Relaxed structures: F-43m TiCoSb(100) on P4mm BaTiO3(100)

2 cells of TiCoSb(100) on 2 of BaTiO3(100), with [001] along [011]; the film is strained by −2.2% and −3.7% in the plane and +1.7% along its normal. The learned potential PET-MAD placed the film on the substrate, for up to three pairs of terminations. DFT then relaxed up to 6 Å on each side of the interface, with the rest of the substrate held and the rest of the film rigid, and the same atoms of each slab alone.

The interface (10 Ba, 16 Co, 30 O, 16 Sb and 26 Ti atoms), relaxed in r2SCAN+rVV10:
98
Lattice="3.9762 4.0379 0 -3.9762 4.0379 0 0 0 56" pbc="T T F"
Ba 0.01 0.02 6.705
Ba 0.01 4.058 6.705
O -1.995 6.006 6.66
O 1.981 6.006 6.66
O -0.008 1.98 8.57
Ti -1.972 2.074 8.553
Ti 2.004 2.074 8.553
O -1.99 3.969 8.563
O 1.986 3.969 8.563
O -0.008 6.018 8.57
Ba 0.004 0.014 10.61
Ba 0.004 4.052 10.61
O -1.99 6.01 10.6
O 1.986 6.01 10.6
O 0 1.974 12.57
Ti -1.988 2.087 12.57
Ti 1.988 2.087 12.57
O -1.988 3.953 12.57
O 1.988 3.953 12.57
O 0 6.012 12.57
Ba 0 0.013 14.559
Ba 0 4.051 14.559
O -1.988 6.012 14.559
O 1.988 6.012 14.559
O 0 1.974 16.547
Ti -1.988 2.087 16.547
Ti 1.988 2.087 16.547
O -1.988 3.953 16.547
O 1.988 3.953 16.547
O 0 6.012 16.547
Ba 0 0.013 18.535
Ba 0 4.051 18.535
O -1.988 6.012 18.535
O 1.988 6.012 18.535
O 0.032 1.976 20.523
Ti 1.934 2.097 20.501
O 2.002 3.956 20.486
O 0.026 5.997 20.524
Ti 1.933 6.104 20.505
O -1.987 3.939 20.563
O 1.996 2.092 22.528
Ba -0.029 4.028 22.509
Ba 3.957 4.026 22.502
O 1.997 5.917 22.526
O -1.941 4.013 24.276
O 0.024 1.829 24.467
Ti 1.833 1.996 24.453
Ti 1.835 6.034 24.454
O 0.025 6.201 24.465
O 1.555 4.014 24.938
Co -1.423 4.022 25.991
Ti 0.994 4.019 26.889
Sb -1.116 1.986 27.372
Ti -3.106 4.02 27.388
Sb -1.115 6.053 27.375
Co 0.867 1.976 28.835
Co 0.868 6.06 28.836
Sb 0.832 4.018 30.244
Ti -1.158 2.004 30.323
Sb -3.151 4.018 30.321
Ti -1.157 6.032 30.323
Co -1.16 4.018 31.801
Co 2.816 4.018 31.801
Sb -1.158 2 33.273
Ti -3.147 4.018 33.282
Ti 0.829 4.018 33.282
Sb -1.158 6.038 33.273
Co 0.828 1.999 34.771
Co 0.828 6.037 34.771
Sb -3.146 4.019 36.243
Sb 0.83 4.019 36.243
Ti -1.159 1.999 36.252
Ti -1.159 6.037 36.252
Co -1.16 4.018 37.741
Co 2.816 4.018 37.741
Sb -1.158 2 39.213
Ti -3.147 4.018 39.222
Ti 0.829 4.018 39.222
Sb -1.158 6.038 39.213
Co 0.828 1.999 40.71
Co 0.828 6.037 40.71
Ti -1.159 1.999 42.191
Sb -3.146 4.019 42.183
Sb 0.83 4.019 42.183
Ti -1.159 6.037 42.191
Co -1.16 4.018 43.68
Co 2.816 4.018 43.68
Sb -1.158 1.999 45.11
Sb -1.158 6.038 45.111
Ti -3.148 4.018 45.193
Ti 0.833 4.019 45.192
Co 0.828 2.001 46.628
Co 0.83 6.039 46.627
Ti -1.159 1.789 47.971
Ti -1.158 6.25 47.977
Sb -2.912 4.02 48.247
Sb 0.594 4.022 48.247
Co 2.817 4.013 49.349

The strained slab of F-43m TiCoSb(100) alone (16 Co, 16 Sb and 16 Ti atoms), relaxed in r2SCAN+rVV10:
48
Lattice="3.9762 4.0379 0 -3.9762 4.0379 0 0 0 38.4" pbc="T T F"
Co -1.234 4.019 7.574
Sb -1.235 1.81 8.655
Sb -1.235 6.229 8.656
Ti -3.066 4.019 8.897
Ti 0.597 4.019 8.896
Co 0.753 1.999 10.306
Co 0.754 6.037 10.306
Ti -1.235 2.009 11.732
Ti -1.235 6.028 11.732
Sb -3.229 4.018 11.791
Sb 0.76 4.018 11.791
Co -1.235 4.018 13.265
Co 2.742 4.018 13.265
Sb -1.233 2 14.737
Ti -3.222 4.018 14.746
Ti 0.754 4.018 14.746
Sb -1.233 6.037 14.737
Co 0.753 1.999 16.235
Co 0.753 6.037 16.235
Ti -1.234 1.999 17.716
Sb -3.221 4.019 17.707
Sb 0.755 4.019 17.707
Ti -1.234 6.037 17.716
Co -1.235 4.018 19.205
Co 2.742 4.018 19.205
Sb -1.233 2 20.677
Ti -3.222 4.018 20.685
Ti 0.754 4.018 20.685
Sb -1.233 6.037 20.677
Co 0.753 1.999 22.174
Co 0.753 6.037 22.174
Sb -3.221 4.019 23.647
Sb 0.755 4.019 23.647
Ti -1.234 1.999 23.655
Ti -1.234 6.037 23.655
Co -1.235 4.018 25.144
Co 2.742 4.018 25.144
Sb -1.232 1.999 26.574
Sb -1.233 6.038 26.575
Ti -3.223 4.017 26.657
Ti 0.758 4.018 26.656
Co 0.754 2.001 28.092
Co 0.755 6.038 28.091
Ti -1.234 1.788 29.435
Ti -1.233 6.249 29.441
Sb -2.987 4.02 29.711
Sb 0.519 4.021 29.711
Co 2.742 4.013 30.812

The interface (10 Ba, 16 Co, 30 O, 16 Sb and 26 Ti atoms), relaxed in r2SCAN+rVV10:
98
Lattice="3.9762 4.0379 0 -3.9762 4.0379 0 0 0 57.6" pbc="T T F"
O 0.096 1.929 7.191
O -1.941 3.887 7.213
O 2.035 3.887 7.213
O 0.096 5.967 7.191
Ti -2.064 2.096 7.324
Ti 1.912 2.096 7.324
Ba -0.019 4.047 9.124
Ba 3.957 4.047 9.124
O -1.966 6.004 9.204
O 2.011 6.004 9.204
O 0.048 1.962 11.191
Ti -2.057 2.101 11.209
Ti 1.919 2.101 11.209
O -1.969 3.935 11.194
O 2.007 3.935 11.194
O 0.048 6 11.191
Ba 0 0.013 13.177
Ba 0 4.051 13.177
O -1.988 6.012 13.177
O 1.988 6.012 13.177
O 0 1.974 15.165
Ti -1.988 2.087 15.165
Ti 1.988 2.087 15.165
O -1.988 3.953 15.165
O 1.988 3.953 15.165
O 0 6.012 15.165
Ba 0 0.013 17.153
Ba 0 4.051 17.153
O -1.988 6.012 17.153
O 1.988 6.012 17.153
O 0 1.974 19.141
Ti -1.988 2.087 19.141
Ti 1.988 2.087 19.141
O -1.988 3.953 19.141
O 1.988 3.953 19.141
O 0 6.012 19.141
Ba -0.004 0.009 21.115
Ba -0.002 4.048 21.115
O -1.985 6.006 21.091
O 1.991 6.019 21.149
O -0.015 1.975 23.148
Ti -2.003 2.069 23.092
O -1.983 3.951 23.126
O 1.992 3.979 23.135
O 0.038 6.013 23.146
Ti 1.968 2.075 23.176
O -1.978 5.997 24.991
Ba -0.01 4.042 25.058
Ba 3.974 4.038 25.057
O 1.991 6.036 25.196
Co 1.99 6.041 27.048
Sb 1.991 3.875 28.347
Sb -1.986 4.169 28.349
Ti -0.14 2.003 28.56
Ti 0.146 6.041 28.56
Co 0.003 4.021 29.978
Co 0.002 8.059 29.978
Ti -1.985 4.012 31.412
Ti 1.991 4.03 31.412
Sb 0.009 2.002 31.462
Sb -0.003 6.04 31.462
Co -1.985 6.04 32.939
Co 1.991 6.04 32.939
Ti 0.003 2.002 34.42
Sb -1.984 4.022 34.412
Sb 1.993 4.022 34.412
Ti 0.003 6.04 34.42
Co 0.003 4.021 35.909
Co 0.003 8.059 35.909
Sb 0.005 2.003 37.382
Ti -1.985 4.021 37.39
Ti 1.992 4.021 37.39
Sb 0.005 6.041 37.382
Co -1.985 6.04 38.879
Co 1.991 6.04 38.879
Ti 0.003 2.002 40.36
Sb -1.984 4.022 40.351
Sb 1.993 4.022 40.351
Ti 0.003 6.04 40.36
Co 0.003 4.021 41.849
Co 0.003 8.059 41.849
Sb 0.005 2.003 43.321
Ti -1.985 4.021 43.33
Ti 1.992 4.021 43.33
Sb 0.005 6.041 43.321
Co -1.985 6.04 44.819
Co 1.991 6.04 44.819
Sb -1.984 4.022 46.25
Sb 1.993 4.021 46.248
Ti 0.007 2.002 46.33
Ti 0.002 6.04 46.331
Co 0.004 4.022 47.765
Co 0.003 8.061 47.767
Ti 1.992 3.811 49.11
Ti -1.983 4.234 49.115
Sb -0.231 2.006 49.385
Sb 0.239 6.042 49.385
Co -1.985 6.035 50.487
